Cubic TiAg3Te4 from first principles

TiAg3Te4 was modelled from TiAg3Se4 (P-43m; itself a constructed crystal) by replacing Se by Te.

r2SCAN: meta-GGA DFT (VASP), gave the structure
PBEsol: plane-wave DFT (VASP), relaxed for itself

Computing times, on virtual CPUs of a shared Intel Xeon server
Method | k-points | One run
r2SCAN (VASP) | 6×6×6 | not given
r2SCAN (GPAW) | 6×6×6 | 5.8 min on 8 CPUs
PBEsol (VASP) | 6×6×6 | not given
SCAN (VASP) | 6×6×6 | not given
mBEEF (VASP) | 6×6×6 | not given
HSE06 (VASP) | 6×6×6 | not given
One run is the wall time to compute the 8-atom cell from scratch, at fixed geometry with those k-points, plus any analysis of its bands, orbitals and charges, which differs between methods. HSE06 (VASP) takes its exact exchange from every second k-point along each axis.

The thermal expansion is from quasi-harmonic theory to first order, for the perfect crystal. Against 85 measured crystals, PBEsol's mean coefficient was typically 8% off in insulators and 12% in metals, mostly too low, and one time in ten a quarter off or more. The phonons were computed in supercells, with k-meshes of their own and a smearing of 0.3 eV. The heat capacity is that of harmonic phonons and any free electrons at the static lattice, with the work of expansion. Against 97 measured crystals, PBEsol's heat capacity was typically 1.5% off, and one time in ten 5% or more.

The crystal is cubic (P-43m). Its primitive cell in JSON:
{"lattice_angstrom": [[6.4528, 0.0, 0.0], [0.0, 6.4528, 0.0], [0.0, 0.0, 6.4528]], "species": ["Ti", "Te", "Te", "Te", "Te", "Ag", "Ag", "Ag"], "fractional": [[0.5, 0.5, 0.5], [0.2612, 0.2612, 0.2612], [0.2612, 0.7388, 0.7388], [0.7388, 0.7388, 0.2612], [0.7388, 0.2612, 0.7388], [0.0, 0.5, 0.5], [0.5, 0.0, 0.5], [0.5, 0.5, 0.0]]}

At 0 K, PBEsol finds no imaginary vibration at the zone centre.

Property | Method and value
Formation energy (eV/atom) | r2SCAN gives −0.340, PBEsol gives −0.227
Volume per atom (Å³) | r2SCAN gives 33.59, PBEsol gives 31.01
Mean linear thermal expansion coefficient at 300 K (10⁻⁶/K) | PBEsol gives 11.3
Heat capacity at constant pressure at 300 K (J/(K·mol of atoms)) | PBEsol gives 24.6

It has no band gap in r2SCAN, and the states at the Fermi level are mainly Te p and Ag d. It has none in HSE06 either.